Relaxed structures from a DFT study of Sn on Ir's site at the intrinsic stacking fault on (111) in Ir (Fm-3m)

They can include metastable forms and reference structures, such as a clean host or a free molecule. Learned potentials proposed many of the starting structures, and made any amorphous part.

A guest at one site (Ir131Sn), relaxed in r2SCAN:
132
Lattice="8.1569 -4.7094 0 0 9.4187 0 0 0 24.4309" pbc="T T T"
Ir 5.437 -3.138 2.209
Ir 1.359 -0.785 2.211
Ir 4.08 -0.786 2.213
Ir 6.795 -0.785 2.209
Ir 0 1.57 2.211
Ir 2.719 1.57 2.211
Ir 5.439 1.571 2.209
Ir 1.359 3.927 2.213
Ir 4.08 3.925 2.209
Ir 6.796 3.923 2.213
Ir 0.001 6.277 2.209
Ir 2.718 6.277 2.209
Ir 6.798 -3.925 4.425
Ir 2.719 -1.568 4.425
Ir 5.44 -1.571 4.433
Ir 1.359 0.785 4.433
Ir 4.077 0.784 4.425
Ir 6.797 0.785 4.426
Ir 0.001 3.139 4.425
Ir 2.718 3.139 4.425
Ir 5.436 3.138 4.433
Ir 1.359 5.497 4.433
Ir 4.078 5.494 4.426
Ir 0 7.85 4.425
Ir 6.785 -2.347 6.634
Ir 4.091 2.362 6.634
Ir 1.359 7.049 6.634
Ir -0.001 0 6.652
Ir 2.72 0 6.652
Ir 5.436 0.004 6.65
Ir 8.155 -0.004 6.65
Ir 1.359 2.355 6.652
Ir 6.802 2.355 6.65
Ir 2.721 4.706 6.65
Ir 5.44 4.713 6.65
Ir 4.074 7.064 6.65
Ir 8.139 -3.129 8.844
Ir 2.737 1.58 8.844
Ir 1.359 8.613 8.844
Ir 5.436 -3.136 8.863
Ir 4.072 -0.781 8.87
Ir 6.794 -0.785 8.863
Ir 5.439 1.573 8.863
Ir 1.359 3.917 8.87
Ir 4.082 3.924 8.863
Ir 6.803 3.928 8.87
Ir 0.002 6.276 8.863
Ir 2.717 6.276 8.863
Ir 5.443 -1.573 11.087
Ir 8.145 -1.529 11.086
Sn 1.359 0.785 11.119
Ir 4.12 0.775 11.086
Ir 6.797 0.785 11.086
Ir 5.432 3.136 11.087
Ir 8.127 3.109 11.086
Ir 2.731 3.18 11.086
Ir 1.359 5.501 11.087
Ir 4.078 5.494 11.086
Ir 6.756 5.484 11.086
Ir 2.748 7.818 11.086
Ir 4.073 -0.782 13.34
Ir 6.799 -0.781 13.343
Ir 5.44 1.566 13.343
Ir 8.152 1.57 13.343
Ir 1.359 3.918 13.34
Ir 4.076 3.928 13.343
Ir 6.803 3.928 13.34
Ir 2.723 6.279 13.343
Ir 5.436 6.275 13.343
Ir 8.119 -3.118 13.358
Ir 2.757 1.592 13.358
Ir 1.359 8.59 13.358
Ir 1.359 0.785 15.544
Ir 2.724 -1.569 15.562
Ir 5.439 -1.57 15.559
Ir 4.08 0.78 15.562
Ir 6.797 0.785 15.559
Ir 0.004 3.144 15.562
Ir 2.715 3.144 15.562
Ir 5.437 3.139 15.559
Ir 8.151 3.141 15.562
Ir 1.359 5.495 15.559
Ir 4.078 5.494 15.559
Ir 6.796 5.489 15.562
Ir 4.079 -2.355 17.771
Ir 6.796 -2.354 17.771
Ir 0.001 0.001 17.767
Ir 2.718 0.001 17.767
Ir 5.438 0 17.771
Ir 1.359 2.353 17.767
Ir 4.08 2.355 17.771
Ir 6.797 2.355 17.771
Ir 0 4.71 17.771
Ir 2.719 4.71 17.771
Ir 5.438 4.709 17.771
Ir 1.359 7.063 17.771
Ir 5.438 -3.14 19.991
Ir 1.359 -0.784 19.991
Ir 4.078 -0.785 19.991
Ir 6.797 -0.785 19.991
Ir 0.001 1.569 19.991
Ir 2.718 1.569 19.991
Ir 5.438 1.57 19.991
Ir 1.359 3.924 19.991
Ir 4.078 3.924 19.991
Ir 6.797 3.924 19.991
Ir 0 6.279 19.991
Ir 2.719 6.279 19.991
Ir 6.797 -3.925 22.207
Ir 2.719 -1.57 22.207
Ir 5.437 -1.569 22.209
Ir 1.359 0.785 22.207
Ir 4.079 0.785 22.207
Ir 6.797 0.785 22.206
Ir 0 3.14 22.207
Ir 2.719 3.14 22.207
Ir 5.439 3.14 22.209
Ir 1.359 5.493 22.209
Ir 4.078 5.494 22.206
Ir 0 7.849 22.207
Ir 4.078 -2.354 24.425
Ir 6.797 -2.355 24.425
Ir 0.002 0.001 24.423
Ir 2.717 0.001 24.423
Ir 5.438 0 24.425
Ir 1.359 2.353 24.423
Ir 4.078 2.355 24.425
Ir 6.797 2.355 24.425
Ir 0 4.709 24.425
Ir 2.719 4.709 24.425
Ir 5.438 4.709 24.425
Ir 1.359 7.064 24.425

A guest at one site (Ir131Sn), relaxed in r2SCAN:
132
Lattice="8.1569 -4.7094 0 0 9.4187 0 0 0 24.4309" pbc="T T T"
Ir 5.438 -3.14 2.209
Ir 1.359 -0.785 2.205
Ir 4.079 -0.785 2.205
Ir 6.8 -0.786 2.214
Ir 0 1.569 2.205
Ir 2.719 1.57 2.211
Ir 5.438 1.569 2.205
Ir 1.36 3.925 2.205
Ir 4.078 3.925 2.205
Ir 6.795 3.923 2.214
Ir 0 6.279 2.209
Ir 2.719 6.282 2.214
Ir 6.799 -3.921 4.429
Ir 5.434 -1.569 4.429
Ir 8.147 -1.564 4.411
Ir 1.359 0.785 4.424
Ir 4.079 0.785 4.424
Ir 6.795 0.788 4.429
Ir 2.719 3.14 4.424
Ir 5.447 3.145 4.411
Ir 1.358 5.491 4.429
Ir 4.08 5.491 4.429
Ir 0.004 7.849 4.429
Ir 2.719 7.838 4.411
Ir 2.719 -0.027 6.617
Ir 1.336 2.368 6.617
Ir 4.102 2.368 6.617
Ir 6.794 -2.352 6.651
Ir 0.005 0.003 6.659
Ir 5.433 0.003 6.659
Ir 8.152 0.002 6.651
Ir 6.801 2.358 6.651
Ir 2.719 4.704 6.659
Ir 5.442 4.711 6.651
Ir 1.36 7.059 6.651
Ir 4.078 7.059 6.651
Ir 5.438 -3.14 8.871
Ir 8.125 -3.138 8.874
Ir 4.092 -0.813 8.874
Ir 6.798 -0.785 8.875
Sn 2.719 1.57 8.881
Ir 5.469 1.572 8.874
Ir 6.797 3.924 8.875
Ir 1.342 3.951 8.874
Ir 4.096 3.951 8.874
Ir 0 6.279 8.871
Ir 2.719 6.279 8.875
Ir 1.346 8.606 8.874
Ir 6.795 -3.923 11.093
Ir 2.719 -1.561 11.092
Ir 5.437 -1.573 11.093
Ir 1.33 0.768 11.127
Ir 4.108 0.768 11.127
Ir 6.8 0.787 11.093
Ir 0.007 3.135 11.092
Ir 5.43 3.135 11.092
Ir 2.719 3.174 11.127
Ir 1.357 5.495 11.093
Ir 4.081 5.495 11.093
Ir 0.001 7.846 11.093
Ir 5.438 -3.14 13.34
Ir 8.151 -3.136 13.348
Ir 4.079 -0.791 13.348
Ir 6.796 -0.784 13.343
Ir 2.719 1.57 13.33
Ir 5.444 1.573 13.348
Ir 1.354 3.928 13.348
Ir 4.084 3.928 13.348
Ir 6.798 3.925 13.343
Ir 0 6.279 13.34
Ir 2.719 6.278 13.343
Ir 1.359 8.627 13.348
Ir 6.798 -3.923 15.553
Ir 5.436 -1.57 15.553
Ir 8.156 -1.569 15.561
Ir 1.361 0.786 15.554
Ir 4.077 0.786 15.554
Ir 6.797 0.786 15.553
Ir 2.719 3.138 15.554
Ir 5.439 3.14 15.561
Ir 1.359 5.493 15.553
Ir 4.079 5.493 15.553
Ir 0.002 7.849 15.553
Ir 2.719 7.848 15.561
Ir 4.079 -2.354 17.767
Ir 6.798 -2.355 17.767
Ir 0 0 17.765
Ir 2.719 0.001 17.767
Ir 5.438 0 17.765
Ir 1.36 2.354 17.767
Ir 4.078 2.354 17.767
Ir 6.797 2.354 17.767
Ir 0.001 4.709 17.767
Ir 2.719 4.71 17.765
Ir 5.437 4.709 17.767
Ir 1.359 7.065 17.767
Ir 5.438 -3.14 19.986
Ir 1.36 -0.785 19.988
Ir 4.078 -0.785 19.988
Ir 6.797 -0.784 19.989
Ir 0 1.57 19.988
Ir 2.719 1.57 19.988
Ir 5.438 1.57 19.988
Ir 1.359 3.924 19.988
Ir 4.079 3.924 19.988
Ir 6.798 3.925 19.989
Ir 0 6.279 19.986
Ir 2.719 6.278 19.989
Ir 6.798 -3.924 22.206
Ir 2.719 -1.57 22.205
Ir 5.437 -1.569 22.206
Ir 1.36 0.785 22.202
Ir 4.078 0.785 22.202
Ir 6.797 0.785 22.206
Ir 0 3.14 22.205
Ir 2.719 3.139 22.202
Ir 5.438 3.14 22.205
Ir 1.36 5.494 22.206
Ir 4.078 5.494 22.206
Ir 0.001 7.849 22.206
Ir 6.796 -2.354 24.421
Ir 0 0 24.424
Ir 2.719 0.001 24.421
Ir 5.438 0 24.424
Ir 8.156 0 24.421
Ir 1.36 2.354 24.421
Ir 4.078 2.354 24.421
Ir 6.798 2.356 24.421
Ir 2.719 4.71 24.424
Ir 5.439 4.71 24.421
Ir 1.36 7.063 24.421
Ir 4.078 7.063 24.421

A guest at one site (Ir131Sn), relaxed in r2SCAN:
132
Lattice="8.1569 -4.7094 0 0 9.4187 0 0 0 24.4309" pbc="T T T"
Ir 5.428 -3.134 2.191
Ir 1.36 -0.785 2.204
Ir 4.077 -0.781 2.21
Ir 6.795 -0.788 2.21
Ir 0 1.571 2.204
Ir 2.728 1.575 2.191
Ir 5.442 1.569 2.21
Ir 1.362 3.921 2.21
Ir 4.08 3.928 2.21
Ir 6.797 3.924 2.204
Ir 0 6.268 2.191
Ir 2.715 6.279 2.21
Ir 6.775 -3.912 4.392
Ir 2.716 -1.568 4.434
Ir 5.434 -1.569 4.429
Ir 1.381 0.798 4.392
Ir 4.081 0.788 4.429
Ir 6.798 0.781 4.429
Ir 0 3.136 4.434
Ir 2.723 3.141 4.429
Ir 5.441 3.141 4.434
Ir 1.359 5.491 4.429
Ir 4.076 5.497 4.429
Ir 0 7.824 4.392
Ir 4.078 -2.354 6.659
Ir 6.78 -2.325 6.66
Sn 0 0 6.65
Ir 2.754 0 6.66
Ir 5.438 0 6.659
Ir 6.78 2.325 6.66
Ir 1.377 2.385 6.66
Ir 4.079 2.355 6.659
Ir 0 4.709 6.659
Ir 2.719 4.709 6.659
Ir 5.403 4.709 6.66
Ir 1.377 7.034 6.66
Ir 5.441 -3.142 8.874
Ir 1.376 -0.795 8.917
Ir 4.081 -0.788 8.88
Ir 6.799 -0.781 8.88
Ir 0 1.589 8.917
Ir 2.716 1.568 8.874
Ir 5.433 1.569 8.88
Ir 1.358 3.929 8.88
Ir 4.075 3.921 8.88
Ir 6.781 3.915 8.917
Ir 0 6.283 8.874
Ir 2.723 6.278 8.88
Ir 6.794 -3.923 11.103
Ir 2.728 -1.575 11.113
Ir 5.442 -1.569 11.092
Ir 1.363 0.787 11.103
Ir 4.077 0.781 11.092
Ir 6.794 0.788 11.092
Ir 2.714 3.14 11.092
Ir 5.428 3.134 11.113
Ir 0 3.15 11.113
Ir 1.362 5.498 11.092
Ir 4.08 5.49 11.092
Ir 0 7.845 11.103
Ir 5.436 -3.139 13.343
Ir 1.362 -0.786 13.341
Ir 4.077 -0.785 13.34
Ir 6.798 -0.786 13.34
Ir 0 1.572 13.341
Ir 2.721 1.571 13.343
Ir 5.438 1.571 13.34
Ir 1.358 3.924 13.34
Ir 4.08 3.924 13.34
Ir 6.795 3.923 13.341
Ir 0 6.277 13.343
Ir 2.719 6.281 13.34
Ir 6.798 -3.925 15.551
Ir 2.72 -1.57 15.553
Ir 5.439 -1.57 15.55
Ir 1.359 0.785 15.551
Ir 4.078 0.784 15.55
Ir 6.797 0.786 15.55
Ir 0 3.141 15.553
Ir 2.718 3.14 15.55
Ir 5.437 3.139 15.553
Ir 1.36 5.495 15.55
Ir 4.079 5.493 15.55
Ir 0 7.849 15.551
Ir 4.078 -2.354 17.765
Ir 6.797 -2.355 17.764
Ir 0 0 17.762
Ir 2.719 0 17.764
Ir 5.438 0 17.761
Ir 1.359 2.354 17.764
Ir 4.079 2.355 17.765
Ir 6.798 2.355 17.764
Ir 0 4.709 17.765
Ir 2.719 4.709 17.761
Ir 5.438 4.71 17.764
Ir 1.359 7.064 17.764
Ir 5.438 -3.14 19.985
Ir 1.359 -0.785 19.982
Ir 4.079 -0.785 19.985
Ir 6.797 -0.785 19.985
Ir 0 1.569 19.982
Ir 2.719 1.57 19.985
Ir 5.438 1.57 19.985
Ir 1.36 3.925 19.985
Ir 4.078 3.925 19.985
Ir 6.798 3.925 19.982
Ir 0 6.279 19.985
Ir 2.719 6.279 19.985
Ir 6.798 -3.925 22.202
Ir 2.719 -1.57 22.203
Ir 5.436 -1.569 22.201
Ir 1.359 0.784 22.202
Ir 4.08 0.786 22.201
Ir 6.798 0.783 22.201
Ir 0 3.139 22.203
Ir 2.721 3.14 22.201
Ir 5.438 3.14 22.203
Ir 1.359 5.493 22.201
Ir 4.077 5.495 22.201
Ir 0 7.85 22.202
Ir 4.08 -2.356 24.425
Ir 6.798 -2.354 24.415
Ir 0 0 24.422
Ir 2.719 -0.001 24.415
Ir 5.438 0 24.42
Ir 1.359 2.355 24.415
Ir 4.077 2.354 24.425
Ir 6.797 2.355 24.415
Ir 0 4.711 24.425
Ir 2.719 4.709 24.42
Ir 5.438 4.708 24.415
Ir 1.36 7.065 24.415

A guest at one site (Ir131Sn), relaxed in r2SCAN:
132
Lattice="8.1569 -4.7094 0 0 9.4187 0 0 0 24.4309" pbc="T T T"
Ir 5.438 -3.14 2.215
Ir 8.122 -3.139 2.215
Ir 4.095 -0.815 2.215
Ir 6.798 -0.785 2.216
Sn 2.719 1.57 2.217
Ir 5.472 1.57 2.215
Ir 6.797 3.924 2.216
Ir 1.342 3.954 2.215
Ir 4.096 3.954 2.215
Ir 0 6.279 2.215
Ir 2.719 6.279 2.216
Ir 1.342 8.604 2.215
Ir 2.719 -1.565 4.435
Ir 5.442 -1.572 4.442
Ir 6.801 0.782 4.442
Ir 0.004 3.137 4.435
Ir 5.433 3.137 4.435
Ir 8.153 3.138 4.442
Ir 1.36 5.499 4.442
Ir 4.078 5.499 4.442
Ir 6.794 5.492 4.442
Ir 1.338 0.772 4.477
Ir 4.1 0.772 4.477
Ir 2.719 3.165 4.477
Ir 4.081 -2.351 6.664
Ir 6.8 -2.359 6.664
Ir 2.719 -0.001 6.669
Ir 5.448 -0.006 6.683
Ir 1.358 2.355 6.669
Ir 4.08 2.355 6.669
Ir 6.795 2.351 6.664
Ir 0.005 4.709 6.664
Ir 2.719 4.721 6.683
Ir 5.433 4.709 6.664
Ir 8.147 4.704 6.683
Ir 1.357 7.068 6.664
Ir 5.438 -3.14 8.88
Ir 1.36 -0.785 8.885
Ir 4.078 -0.785 8.885
Ir 6.796 -0.784 8.876
Ir 0 1.571 8.885
Ir 2.719 1.57 8.878
Ir 5.438 1.571 8.885
Ir 1.359 3.924 8.885
Ir 4.079 3.924 8.885
Ir 6.798 3.925 8.876
Ir 0 6.279 8.88
Ir 2.719 6.278 8.876
Ir 2.719 -1.569 11.09
Ir 5.44 -1.57 11.093
Ir 1.36 0.785 11.091
Ir 4.078 0.785 11.091
Ir 6.799 0.784 11.093
Ir 0.001 3.139 11.09
Ir 2.719 3.139 11.091
Ir 5.437 3.139 11.09
Ir 8.155 3.139 11.093
Ir 1.36 5.496 11.093
Ir 4.078 5.496 11.093
Ir 6.796 5.493 11.093
Ir 5.438 -3.14 13.333
Ir 1.358 -0.785 13.335
Ir 4.079 -0.785 13.335
Ir 6.797 -0.784 13.337
Ir -0.001 1.569 13.335
Ir 2.719 1.57 13.332
Ir 5.439 1.569 13.335
Ir 1.36 3.925 13.335
Ir 4.078 3.925 13.335
Ir 6.798 3.925 13.337
Ir 0 6.279 13.333
Ir 2.719 6.278 13.337
Ir 6.797 -3.925 15.547
Ir 2.719 -1.57 15.545
Ir 5.438 -1.57 15.547
Ir 1.361 0.786 15.542
Ir 4.077 0.786 15.542
Ir 6.798 0.784 15.547
Ir -0.001 3.14 15.545
Ir 2.719 3.138 15.542
Ir 5.439 3.14 15.545
Ir 1.36 5.495 15.547
Ir 4.078 5.495 15.547
Ir -0.001 7.849 15.547
Ir 6.797 -2.353 17.757
Ir 0 0 17.76
Ir 2.719 0 17.757
Ir 5.438 0 17.76
Ir 8.155 0 17.757
Ir 1.36 2.354 17.757
Ir 4.078 2.354 17.757
Ir 6.798 2.356 17.757
Ir 2.719 4.709 17.76
Ir 5.439 4.709 17.757
Ir 1.36 7.063 17.757
Ir 4.078 7.063 17.757
Ir 5.438 -3.14 19.979
Ir 1.359 -0.785 19.975
Ir 4.079 -0.785 19.975
Ir 6.799 -0.786 19.985
Ir 0 1.569 19.975
Ir 2.719 1.57 19.983
Ir 5.438 1.569 19.975
Ir 1.36 3.925 19.975
Ir 4.078 3.925 19.975
Ir 6.796 3.924 19.985
Ir 0 6.279 19.979
Ir 2.719 6.281 19.985
Ir 6.8 -3.92 22.201
Ir 5.433 -1.569 22.201
Ir 8.147 -1.564 22.182
Ir 1.359 0.785 22.196
Ir 4.079 0.785 22.196
Ir 6.795 0.789 22.201
Ir 2.719 3.14 22.196
Ir 5.448 3.145 22.182
Ir 1.357 5.49 22.201
Ir 4.081 5.49 22.201
Ir 0.005 7.849 22.201
Ir 2.719 7.837 22.182
Ir 6.795 -2.352 24.419
Ir 0.005 0.003 24.426
Ir 2.719 -0.024 24.385
Ir 5.433 0.003 24.426
Ir 8.153 0.001 24.419
Ir 1.339 2.367 24.385
Ir 4.099 2.367 24.385
Ir 6.8 2.357 24.419
Ir 2.719 4.704 24.426
Ir 5.442 4.711 24.419
Ir 1.36 7.06 24.419
Ir 4.078 7.06 24.419

A guest at one site (Ir131Sn), relaxed in r2SCAN:
132
Lattice="8.1569 -4.7094 0 0 9.4187 0 0 0 24.4309" pbc="T T T"
Ir 5.442 -3.142 2.215
Ir 4.081 -0.788 2.222
Ir 6.799 -0.781 2.222
Ir 2.714 1.567 2.215
Ir 5.434 1.569 2.222
Ir 1.358 3.928 2.222
Ir 4.076 3.921 2.222
Ir 0 6.284 2.215
Ir 2.723 6.278 2.222
Ir 1.38 -0.796 2.257
Ir 0 1.593 2.257
Ir 6.777 3.913 2.257
Ir 6.796 -3.924 4.446
Ir 5.443 -1.57 4.44
Ir 1.361 0.786 4.446
Ir 4.076 0.781 4.44
Ir 6.795 0.789 4.44
Ir 2.714 3.139 4.44
Ir 1.362 5.498 4.44
Ir 4.081 5.49 4.44
Ir 0 7.848 4.446
Ir 2.73 -1.576 4.459
Ir 5.427 3.133 4.459
Ir 0 3.152 4.459
Ir 4.076 -2.353 6.66
Ir 6.797 -2.355 6.67
Ir 0 0 6.663
Ir 2.719 0 6.67
Ir 5.438 0 6.666
Ir 1.36 2.355 6.67
Ir 4.081 2.356 6.66
Ir 6.798 2.354 6.67
Ir 0 4.706 6.66
Ir 2.719 4.709 6.666
Ir 5.438 4.71 6.67
Ir 1.359 7.064 6.67
Ir 5.437 -3.139 8.876
Ir 1.359 -0.785 8.878
Ir 4.08 -0.786 8.879
Ir 6.798 -0.783 8.879
Ir 0 1.569 8.878
Ir 2.72 1.57 8.876
Ir 5.436 1.569 8.879
Ir 1.359 3.926 8.879
Ir 4.077 3.923 8.879
Ir 6.798 3.925 8.878
Ir 0 6.278 8.876
Ir 2.721 6.279 8.879
Ir 6.799 -3.925 11.091
Ir 2.718 -1.569 11.089
Ir 5.438 -1.57 11.088
Ir 1.358 0.784 11.091
Ir 4.078 0.785 11.088
Ir 6.797 0.785 11.088
Ir 0 3.139 11.089
Ir 2.719 3.139 11.088
Ir 5.439 3.14 11.089
Ir 1.359 5.495 11.088
Ir 4.079 5.494 11.088
Ir 0 7.85 11.091
Ir 5.439 -3.14 13.332
Ir 1.358 -0.784 13.331
Ir 4.078 -0.785 13.333
Ir 6.797 -0.785 13.333
Ir 0 1.568 13.331
Ir 2.718 1.569 13.332
Ir 5.438 1.57 13.333
Ir 1.359 3.924 13.333
Ir 4.079 3.925 13.333
Ir 6.799 3.925 13.331
Ir 0 6.28 13.332
Ir 2.719 6.279 13.333
Ir 6.798 -3.925 15.543
Ir 2.72 -1.57 15.545
Ir 5.436 -1.569 15.542
Ir 1.359 0.785 15.543
Ir 4.08 0.786 15.542
Ir 6.798 0.783 15.542
Ir 0 3.141 15.545
Ir 2.721 3.14 15.542
Ir 5.437 3.139 15.545
Ir 1.359 5.493 15.542
Ir 4.077 5.496 15.542
Ir 0 7.85 15.543
Ir 4.081 -2.356 17.761
Ir 6.798 -2.354 17.751
Ir 0 0 17.759
Ir 2.719 0 17.751
Ir 5.438 0 17.756
Ir 1.359 2.355 17.751
Ir 4.076 2.353 17.761
Ir 6.797 2.355 17.751
Ir 0 4.712 17.761
Ir 2.719 4.709 17.756
Ir 5.438 4.709 17.751
Ir 1.36 7.064 17.751
Ir 5.427 -3.133 19.962
Ir 1.361 -0.786 19.975
Ir 4.076 -0.781 19.981
Ir 6.795 -0.789 19.981
Ir 0 1.571 19.975
Ir 2.73 1.576 19.962
Ir 5.443 1.57 19.981
Ir 1.362 3.92 19.981
Ir 4.081 3.928 19.981
Ir 6.796 3.924 19.975
Ir 0 6.267 19.962
Ir 2.714 6.279 19.981
Ir 6.777 -3.913 22.164
Ir 2.714 -1.567 22.206
Ir 5.434 -1.569 22.199
Ir 1.38 0.796 22.164
Ir 4.081 0.788 22.199
Ir 6.799 0.781 22.199
Ir 0 3.134 22.206
Ir 2.723 3.14 22.199
Ir 5.442 3.142 22.206
Ir 1.358 5.49 22.199
Ir 4.076 5.497 22.199
Ir 0 7.826 22.164
Ir 4.078 -2.355 24.426
Ir 6.78 -2.325 24.426
Sn 0 0 24.426
Ir 2.753 0 24.426
Ir 5.438 0 24.426
Ir 6.78 2.325 24.426
Ir 1.377 2.385 24.426
Ir 4.078 2.355 24.426
Ir 0 4.709 24.426
Ir 2.719 4.709 24.426
Ir 5.403 4.709 24.426
Ir 1.377 7.034 24.426
